Relaxed surfaces of MgZnO2 (Pna21)

Miller indices refer to the conventional cell with roughly a = 5.7 Å, b = 6.5 Å, c = 5.1 Å. A slab's termination, or an adsorbate's site, needn't be the most stable one. Unless it was free, the lattice is the bulk crystal's, which may come from another functional.

A (120) slab with H added as an adsorbate (HMg12O24Zn12, net moment 0.5 μB), relaxed in r2SCAN with the first 24 atoms held:
49
Lattice="5.1538 0 0 0 13.0229 0 0 0 20.9111" pbc="T T F"
O 1.951 0.022 5.948
O 1.966 3.264 5.962
O 1.973 6.496 5.985
O 1.96 9.756 5.968
Mg 0.079 0.036 6.136
Mg 0.095 9.774 6.146
Zn 0.153 3.269 6.28
Zn 0.165 6.508 6.289
Zn 2.537 11.403 6.739
Zn 2.545 1.636 6.781
Mg 2.578 4.875 6.791
Mg 2.57 8.131 6.767
O 4.539 11.414 6.824
O 4.534 1.644 6.909
O 4.529 4.89 6.943
O 4.53 8.149 6.87
O 1.935 1.646 8.749
O 1.955 4.891 8.725
O 1.972 8.142 8.695
O 1.953 11.404 8.707
Mg 5.122 1.65 8.826
Zn 5.151 8.152 8.81
Zn 5.136 11.414 8.765
Mg 5.14 4.898 8.853
Mg 2.541 0.009 9.59
Zn 2.567 6.522 9.62
Mg 2.557 9.779 9.575
O 4.509 0.021 9.681
Zn 2.548 3.259 9.654
O 4.533 3.261 9.729
O 4.546 6.529 9.729
O 4.53 9.793 9.699
O 1.962 0.028 11.505
O 1.938 9.792 11.491
O 1.969 3.242 11.597
Zn 5.152 3.368 11.609
O 1.939 6.503 11.568
Mg 5.135 9.79 11.642
Zn 5.153 12.928 11.551
Mg 5.129 6.544 11.662
Zn 2.71 8.157 12.146
Zn 2.692 11.41 12.212
Mg 2.644 4.887 12.348
O 4.524 8.173 12.44
Mg 2.515 1.608 12.463
O 4.505 1.619 12.522
O 4.52 4.913 12.481
O 4.527 11.413 12.485
H 4.873 1.591 13.422

A (120) slab with H added as an adsorbate (HMg12O24Zn12, net moment 0.5 μB), relaxed in r2SCAN with the first 24 atoms held:
49
Lattice="5.1538 0 0 0 13.0229 0 0 0 20.9111" pbc="T T F"
O 1.951 0.022 5.948
O 1.966 3.264 5.962
O 1.973 6.496 5.985
O 1.96 9.756 5.968
Mg 0.079 0.036 6.136
Mg 0.095 9.774 6.146
Zn 0.153 3.269 6.28
Zn 0.165 6.508 6.289
Zn 2.537 11.403 6.739
Zn 2.545 1.636 6.781
Mg 2.578 4.875 6.791
Mg 2.57 8.131 6.767
O 4.539 11.414 6.824
O 4.534 1.644 6.909
O 4.529 4.89 6.943
O 4.53 8.149 6.87
O 1.935 1.646 8.749
O 1.955 4.891 8.725
O 1.972 8.142 8.695
O 1.953 11.404 8.707
Mg 5.122 1.65 8.826
Zn 5.151 8.152 8.81
Zn 5.136 11.414 8.765
Mg 5.14 4.898 8.853
Mg 2.528 0.002 9.604
Zn 2.567 6.523 9.624
Mg 2.555 9.779 9.577
O 4.503 0.016 9.685
Zn 2.534 3.267 9.667
O 4.53 3.265 9.74
O 4.548 6.529 9.734
O 4.529 9.791 9.703
H 4.109 1.699 11.125
O 1.948 0.026 11.534
O 1.932 9.796 11.492
O 1.969 3.259 11.63
O 1.936 6.508 11.57
Mg 5.131 9.78 11.645
Zn 0.015 12.845 11.587
Zn 0.034 3.472 11.654
Mg 5.128 6.566 11.665
O 4.359 1.637 12.068
Zn 2.704 8.166 12.155
Zn 2.68 11.408 12.242
Mg 2.643 4.907 12.382
O 4.514 4.967 12.533
O 4.515 8.178 12.455
O 4.511 11.371 12.529
Mg 2.422 1.608 12.566
